Relaxed surfaces of InAlAs2 (P-4m2)

Miller indices refer to the conventional cell with roughly a = 4.2 Å, c = 5.9 Å. A slab's termination, or an adsorbate's site, needn't be the most stable one. Unless it was free, the lattice is the bulk crystal's, which may come from another functional.

A (100) slab (4 Al, 8 As and 4 In atoms), relaxed in r2SCAN+rVV10 with the first 8 atoms held:
16
Lattice="4.1443 0 0 0 5.8745 0 0 0 28.8449" pbc="T T F"
In 0 0 11.314
As 2.072 1.595 11.314
Al 2.072 2.937 13.386
As 0 4.28 13.386
In 0 0 15.459
As 2.072 1.595 15.459
Al 2.072 2.937 17.531
As 0 4.28 17.531
As 2.072 1.782 6.995
In 0 0.397 7.629
Al 2.072 2.894 9.188
As 0 4.246 9.236
As 2.072 1.546 19.566
In 0 5.811 19.705
Al 2.072 3.329 21.217
As 0 4.411 21.963

A (112) slab (7 Al, 14 As and 7 In atoms), relaxed in r2SCAN+rVV10:
28
Lattice="5.8609 0 0 0 8.2982 0 0 0 26.9651" pbc="T T F"
As 4.413 1.991 6.921
As 4.19 6.351 7.115
In 5.538 4.203 7.682
Al 5.501 8.291 7.761
In 3.048 2.097 9.197
As 1.56 8.23 9.247
Al 3.024 6.241 9.277
As 1.567 4.254 9.457
As 4.476 6.161 11.299
In 0.079 0.04 11.425
Al 0.072 4.16 11.435
As 4.439 2.186 11.465
As 1.555 4.089 13.398
Al 3.01 2.099 13.483
In 3.036 6.248 13.483
As 1.555 0.108 13.567
Al 0.072 0.038 15.53
As 4.439 2.011 15.501
In 0.079 4.157 15.541
As 4.476 6.334 15.666
As 1.567 8.241 17.508
As 1.56 4.266 17.719
Al 3.024 6.254 17.688
In 3.048 2.101 17.768
Al 5.501 4.205 19.204
In 5.538 8.292 19.283
As 4.19 6.144 19.85
As 4.413 2.207 20.044

A (001) slab (6 Al, 12 As and 6 In atoms), relaxed in r2SCAN+rVV10:
24
Lattice="5.8609 0 0 0 5.8609 0 0 0 31.9636" pbc="T T F"
In 0 0 8.353
As 1.734 1.734 8.648
As 4.127 4.127 8.648
Al 2.93 0 10.082
Al 0 2.93 10.082
As 4.412 1.449 11.45
As 1.449 4.412 11.45
In 2.93 2.93 13.018
In 0 0 13.068
As 1.476 1.476 14.639
As 4.385 4.385 14.639
Al 2.93 0 15.982
Al 0 2.93 15.982
As 4.406 1.455 17.325
As 1.455 4.406 17.325
In 0 0 18.946
In 2.93 2.93 18.895
As 1.481 1.481 20.514
As 4.379 4.379 20.514
Al 2.93 0 21.882
Al 0 2.93 21.882
As 4.665 1.196 23.316
As 1.196 4.665 23.316
In 2.93 2.93 23.61

A (110) slab (10 Al, 20 As and 10 In atoms), relaxed in r2SCAN+rVV10:
40
Lattice="5.8609 0 0 0 11.7491 0 0 0 28.9922" pbc="T T F"
As 5.047 4.928 7.196
As 0.814 6.822 7.196
In 2.93 0 7.897
In 2.93 5.875 8.518
Al 5.569 3.501 9.087
Al 0.292 8.248 9.087
As 4.29 1.582 9.916
As 1.571 10.167 9.916
As 1.656 4.29 10.226
As 4.205 7.459 10.226
In 0 0 11.381
Al 3.006 2.829 11.629
In 0 5.875 11.593
Al 2.855 8.92 11.629
As 1.447 1.531 13.001
As 4.414 10.218 13.001
As 4.425 4.251 13.059
As 1.436 7.498 13.059
In 2.93 0 14.509
Al 0.063 2.937 14.496
In 2.93 5.875 14.483
Al 5.798 8.812 14.496
As 4.425 1.624 15.933
As 1.436 10.125 15.933
As 1.447 4.344 15.991
As 4.414 7.406 15.991
In 0 0 17.399
Al 3.006 3.045 17.363
Al 2.855 8.704 17.363
In 0 5.875 17.611
As 1.656 1.584 18.766
As 4.205 10.165 18.766
As 4.29 4.292 19.076
As 1.571 7.457 19.076
Al 5.569 2.374 19.905
Al 0.292 9.375 19.905
In 2.93 0 20.474
In 2.93 5.875 21.095
As 5.047 0.947 21.797
As 0.814 10.802 21.797
